Relaxed structures: F-43m HoNiSb(110) on I4/mmm Ba4Sb2O(001)

5 cells of HoNiSb(110) on 5 of Ba4Sb2O(001), with [1-12] along [1-10]; the film is strained by +4.2% and −4.9% in the plane and +0.7% along its normal. The learned potential PET-MAD placed the film on the substrate, for up to three pairs of terminations. DFT then relaxed up to 6 Å on each side of the interface, with the rest of the substrate held and the rest of the film rigid, and the same atoms of each slab alone.

The interface (60 Ba, 50 Ho, 50 Ni, 15 O and 80 Sb atoms), relaxed in r2SCAN+rVV10:
255
Lattice="5.2513 5.2513 0 -15.7538 10.5025 0 0 0 61.44" pbc="T T F"
Ba 0 0.003 6.969
Ba -5.251 5.254 6.969
Ba 0 5.254 6.969
Ba -10.503 10.506 6.969
Ba -5.251 10.506 6.969
Sb -2.625 2.626 7.536
Sb 2.627 2.626 7.536
Sb -7.876 7.878 7.536
Sb -2.625 7.878 7.536
Sb -7.876 13.129 7.536
O -5.246 5.254 9.605
O 0.006 5.254 9.605
O -15.748 10.505 9.605
O -10.497 10.505 9.605
O -5.246 10.505 9.605
Ba 0.003 2.629 9.956
Ba -2.628 5.251 9.953
Ba 2.623 5.251 9.953
Ba -10.5 7.88 9.956
Ba -5.248 7.88 9.956
Ba 0.003 7.88 9.956
Ba -13.131 10.502 9.953
Ba -7.879 10.502 9.953
Ba -2.628 10.502 9.953
Ba -10.5 13.131 9.956
Sb -2.626 2.626 12.591
Sb 2.626 2.626 12.591
Sb -7.877 7.877 12.591
Sb -2.626 7.877 12.591
Sb -7.877 13.128 12.591
Ba 0 0 13.19
Ba -5.251 5.251 13.19
Ba 0 5.251 13.19
Ba -10.502 10.502 13.19
Ba -5.251 10.502 13.19
Ba -2.626 2.626 16.09
Ba 2.626 2.626 16.09
Ba -7.877 7.877 16.09
Ba -2.626 7.877 16.09
Ba -7.877 13.128 16.09
Sb 0 0 16.689
Sb -5.251 5.251 16.689
Sb 0 5.251 16.689
Sb -10.502 10.502 16.689
Sb -5.251 10.502 16.689
O -2.626 2.626 19.198
Ba 0 2.626 19.198
O 2.626 2.626 19.198
Ba -7.877 5.251 19.198
Ba -2.626 5.251 19.198
Ba 2.626 5.251 19.198
Ba -10.502 7.877 19.198
O -7.877 7.877 19.198
Ba -5.251 7.877 19.198
O -2.626 7.877 19.198
Ba 0 7.877 19.198
Ba -13.128 10.502 19.198
Ba -7.877 10.502 19.198
Ba -10.502 13.128 19.198
O -7.877 13.128 19.198
Sb 0 0 21.706
Sb -5.251 5.251 21.706
Sb 0 5.251 21.706
Sb -10.502 10.502 21.706
Sb -5.251 10.502 21.706
Ba -2.626 2.626 22.306
Ba 2.626 2.626 22.306
Ba -7.877 7.877 22.306
Ba -2.626 7.877 22.306
Ba -7.877 13.128 22.306
Ba 0 0 25.205
Ba -5.251 5.251 25.205
Ba 0 5.251 25.205
Ba -10.502 10.502 25.205
Ba -5.251 10.502 25.205
Sb -2.626 2.626 25.805
Sb 2.626 2.626 25.805
Sb -7.877 7.877 25.805
Sb -2.626 7.877 25.805
Sb -7.877 13.128 25.805
O -5.328 5.213 27.888
O -5.279 10.466 27.949
Ba 0.064 2.722 28.235
Ba -0.031 7.888 28.189
Ba -13.01 10.49 28.242
O -10.444 10.534 28.159
Ba -7.855 10.472 28.241
Ba -2.711 5.247 28.252
Ba -10.471 7.823 28.334
Ba -5.358 7.764 28.303
Ba -2.722 10.364 28.261
O 0.054 5.297 28.4
Ba 2.729 5.381 28.408
Ba -10.47 13.159 28.446
O -15.63 10.579 28.464
Sb -2.562 2.793 30.755
Sb -2.912 7.544 30.878
Sb -7.974 7.583 30.863
Sb -7.759 13.169 30.902
Sb 2.845 3.015 31.128
Ba -0.009 5.374 31.136
Ba -15.306 10.803 31.234
Ba -5.695 4.725 31.519
Ba -10.173 10.467 31.537
Ba -5.428 10.142 31.573
Ni -2.416 3.136 33.302
Ni 1.787 2.382 33.428
Ho -8.182 7.233 34.007
Ho -7.308 13.393 34.049
Ho -3.695 6.122 34.084
Sb -0.546 1.627 34.166
Sb 0.483 7.925 34.153
Sb -7.817 10.351 34.228
Sb -12.075 11.195 34.184
Ho -11.82 14.26 34.186
Sb -3.493 9.39 34.284
Ni -6.32 5.072 34.354
Ni -5.392 11.351 34.438
Ni -9.734 12.366 34.395
Ho -0.06 4.603 34.529
Ho -2.529 2.537 36.315
Sb -6.147 6.695 36.34
Ho -14.083 11.953 36.343
Sb -9.421 14.035 36.347
Ni 4.526 5.556 36.441
Ni -3.798 7.689 36.406
Sb -10.411 7.754 36.362
Ni -8.022 8.706 36.403
Ni -12.292 9.742 36.416
Ho -9.87 10.864 36.448
Ni 0.372 6.626 36.503
Ho -1.374 8.792 36.46
Ho -5.629 9.818 36.457
Sb 2.154 4.617 36.553
Sb -2.014 5.678 36.569
Sb -0.472 1.894 38.624
Ho -8.272 7.181 38.619
Sb -12.037 11.343 38.635
Ho -7.248 13.467 38.63
Ni 1.903 2.956 38.663
Ni -2.295 4.024 38.673
Ni -6.484 5.098 38.671
Ho 0.108 5.061 38.724
Ho -4.104 6.148 38.676
Sb 0.626 8.198 38.672
Sb -3.582 9.267 38.665
Sb -7.798 10.3 38.657
Ni -5.435 11.396 38.667
Ni -9.66 12.426 38.661
Ho -11.425 14.509 38.667
Ho -2.503 2.462 40.884
Sb 2.177 4.54 40.884
Sb -2.024 5.59 40.884
Ni 4.537 5.609 40.884
Sb -6.225 6.641 40.884
Ni 0.336 6.66 40.884
Sb -10.426 7.691 40.884
Ni -3.865 7.71 40.884
Ni -8.066 8.76 40.884
Ho -1.453 8.764 40.884
Ni -12.267 9.81 40.884
Ho -5.654 9.814 40.884
Ho -9.855 10.864 40.884
Ho -14.056 11.915 40.884
Sb -9.376 13.992 40.884
Sb -0.449 1.914 43.117
Ni 1.911 2.984 43.117
Ni -2.29 4.034 43.117
Ni -6.491 5.084 43.117
Ho 0.123 5.088 43.118
Ho -4.078 6.138 43.118
Ho -8.279 7.189 43.118
Sb 0.601 8.216 43.117
Sb -3.6 9.266 43.117
Sb -7.801 10.316 43.117
Sb -12.002 11.367 43.117
Ni -5.44 11.386 43.117
Ni -9.641 12.436 43.117
Ho -7.229 13.49 43.118
Ho -11.43 14.54 43.118
Ho -2.503 2.462 45.351
Sb 2.177 4.54 45.35
Sb -2.024 5.59 45.35
Ni 4.537 5.609 45.351
Sb -6.225 6.641 45.35
Ni 0.336 6.66 45.351
Sb -10.426 7.691 45.35
Ni -3.865 7.71 45.351
Ni -8.066 8.76 45.351
Ho -1.453 8.764 45.351
Ni -12.267 9.81 45.351
Ho -5.654 9.814 45.351
Ho -9.855 10.864 45.351
Ho -14.056 11.915 45.351
Sb -9.376 13.992 45.35
Sb -0.449 1.914 47.584
Ni 1.911 2.984 47.584
Ni -2.29 4.034 47.584
Ni -6.491 5.084 47.584
Ho 0.123 5.088 47.584
Ho -4.078 6.138 47.584
Ho -8.279 7.189 47.584
Sb 0.601 8.216 47.584
Sb -3.6 9.266 47.584
Sb -7.801 10.316 47.584
Sb -12.002 11.367 47.584
Ni -5.44 11.386 47.584
Ni -9.641 12.436 47.584
Ho -7.229 13.49 47.584
Ho -11.43 14.54 47.584
Ho -2.503 2.462 49.817
Sb 2.177 4.54 49.817
Sb -2.024 5.59 49.817
Ni 4.537 5.609 49.817
Sb -6.225 6.641 49.817
Ni 0.336 6.66 49.817
Sb -10.426 7.691 49.817
Ni -3.865 7.71 49.817
Ni -8.066 8.76 49.817
Ho -1.453 8.764 49.817
Ni -12.267 9.81 49.817
Ho -5.654 9.814 49.817
Ho -9.855 10.864 49.817
Ho -14.056 11.915 49.817
Sb -9.376 13.992 49.817
Sb -0.452 1.932 52.09
Ni 1.911 2.955 52.076
Ni -2.289 4.005 52.076
Ni -6.49 5.056 52.076
Ho 0.127 5.079 52.063
Ho -4.074 6.129 52.063
Ho -8.275 7.179 52.063
Sb 0.598 8.233 52.09
Sb -3.603 9.284 52.09
Sb -7.804 10.334 52.09
Sb -12.005 11.384 52.09
Ni -5.44 11.357 52.076
Ni -9.641 12.407 52.076
Ho -7.224 13.481 52.063
Ho -11.425 14.531 52.063
Ni 4.547 5.558 54.13
Ni 0.346 6.609 54.13
Ni -3.855 7.659 54.13
Ni -8.056 8.709 54.13
Ni -12.257 9.759 54.13
Ho -2.483 2.52 54.355
Sb 2.15 4.632 54.414
Sb -2.051 5.682 54.414
Sb -6.252 6.733 54.414
Sb -10.453 7.783 54.414
Ho -1.433 8.822 54.355
Ho -5.634 9.872 54.355
Ho -9.835 10.922 54.355
Ho -14.036 11.972 54.355
Sb -9.403 14.084 54.414

The strained slab of F-43m HoNiSb(110) alone (50 Ho, 50 Ni and 50 Sb atoms), relaxed in r2SCAN+rVV10:
150
Lattice="5.2513 5.2513 0 -15.7538 10.5025 0 0 0 33.6" pbc="T T F"
Sb -0.491 1.949 6.68
Sb 0.56 8.251 6.68
Sb -3.641 9.301 6.68
Sb -7.843 10.351 6.68
Sb -12.043 11.402 6.68
Ho 0.106 5.082 6.775
Ho -4.095 6.132 6.775
Ho -8.296 7.182 6.775
Ho -7.246 13.484 6.775
Ho -11.447 14.534 6.775
Ni 1.894 2.942 6.998
Ni -2.307 3.992 6.998
Ni -6.508 5.042 6.998
Ni -5.458 11.344 6.998
Ni -9.659 12.394 6.998
Ho -2.498 2.43 8.996
Sb 2.175 4.543 8.985
Ni 4.549 5.511 8.994
Sb -2.026 5.593 8.985
Sb -6.227 6.643 8.985
Ni 0.348 6.561 8.994
Ni -3.853 7.611 8.994
Sb -10.428 7.693 8.986
Ni -8.054 8.662 8.994
Ho -1.448 8.731 8.996
Ni -12.255 9.712 8.994
Ho -5.649 9.781 8.996
Ho -9.85 10.832 8.996
Ho -14.051 11.882 8.996
Sb -9.377 13.995 8.985
Sb -0.449 1.884 11.229
Ni 1.908 2.97 11.239
Ni -2.293 4.02 11.239
Ni -6.494 5.07 11.239
Ho 0.116 5.057 11.226
Ho -4.085 6.107 11.226
Ho -8.286 7.157 11.226
Sb 0.601 8.186 11.229
Sb -3.6 9.236 11.229
Sb -7.801 10.286 11.229
Sb -12.002 11.337 11.229
Ni -5.443 11.372 11.239
Ni -9.644 12.422 11.239
Ho -7.235 13.459 11.226
Ho -11.436 14.509 11.226
Ho -2.502 2.44 13.457
Sb 2.177 4.518 13.456
Sb -2.024 5.568 13.456
Ni 4.538 5.587 13.457
Sb -6.225 6.618 13.456
Ni 0.337 6.638 13.457
Sb -10.426 7.669 13.456
Ni -3.864 7.688 13.457
Ni -8.065 8.738 13.457
Ho -1.452 8.742 13.457
Ni -12.266 9.788 13.457
Ho -5.653 9.792 13.457
Ho -9.854 10.842 13.457
Ho -14.055 11.893 13.457
Sb -9.375 13.97 13.456
Sb -0.448 1.892 15.69
Ni 1.912 2.962 15.69
Ni -2.289 4.012 15.69
Ni -6.49 5.062 15.69
Ho 0.123 5.066 15.69
Ho -4.078 6.116 15.69
Ho -8.279 7.166 15.69
Sb 0.602 8.194 15.69
Sb -3.599 9.244 15.69
Sb -7.8 10.294 15.69
Sb -12.001 11.345 15.69
Ni -5.44 11.364 15.69
Ni -9.641 12.414 15.69
Ho -7.228 13.468 15.69
Ho -11.429 14.518 15.69
Ho -2.502 2.44 17.923
Sb 2.177 4.518 17.923
Sb -2.024 5.568 17.923
Ni 4.538 5.587 17.923
Sb -6.225 6.618 17.923
Ni 0.337 6.638 17.923
Sb -10.426 7.669 17.923
Ni -3.864 7.688 17.923
Ni -8.065 8.738 17.923
Ho -1.452 8.742 17.923
Ni -12.266 9.788 17.923
Ho -5.653 9.792 17.923
Ho -9.854 10.842 17.923
Ho -14.055 11.893 17.923
Sb -9.375 13.97 17.923
Sb -0.448 1.892 20.156
Ni 1.912 2.962 20.156
Ni -2.289 4.012 20.156
Ni -6.49 5.062 20.156
Ho 0.123 5.066 20.156
Ho -4.078 6.116 20.156
Ho -8.279 7.166 20.156
Sb 0.602 8.194 20.156
Sb -3.599 9.244 20.156
Sb -7.8 10.294 20.156
Sb -12.001 11.345 20.156
Ni -5.44 11.364 20.156
Ni -9.641 12.414 20.156
Ho -7.228 13.468 20.156
Ho -11.429 14.518 20.156
Ho -2.502 2.44 22.39
Sb 2.177 4.518 22.389
Sb -2.024 5.568 22.389
Ni 4.538 5.587 22.389
Sb -6.225 6.618 22.389
Ni 0.337 6.638 22.389
Sb -10.426 7.669 22.389
Ni -3.864 7.688 22.389
Ni -8.065 8.738 22.389
Ho -1.452 8.742 22.39
Ni -12.266 9.788 22.389
Ho -5.653 9.792 22.39
Ho -9.854 10.842 22.39
Ho -14.055 11.893 22.39
Sb -9.375 13.97 22.389
Ni 1.912 2.933 24.648
Ni -2.289 3.983 24.648
Ni -6.49 5.033 24.648
Ho 0.128 5.056 24.636
Ho -4.073 6.107 24.636
Ho -8.274 7.157 24.636
Ni -5.44 11.335 24.648
Ni -9.641 12.385 24.648
Ho -7.224 13.459 24.636
Ho -11.425 14.509 24.636
Sb -0.452 1.91 24.662
Sb 0.599 8.211 24.662
Sb -3.602 9.261 24.662
Sb -7.803 10.312 24.662
Sb -12.004 11.362 24.662
Ni 4.548 5.536 26.702
Ni 0.347 6.586 26.702
Ni -3.854 7.637 26.702
Ni -8.055 8.687 26.702
Ni -12.256 9.737 26.702
Ho -2.483 2.498 26.927
Ho -1.432 8.799 26.927
Ho -5.633 9.85 26.927
Ho -9.834 10.9 26.927
Ho -14.035 11.95 26.927
Sb 2.15 4.61 26.986
Sb -2.051 5.66 26.986
Sb -6.252 6.71 26.986
Sb -10.453 7.761 26.986
Sb -9.402 14.062 26.986
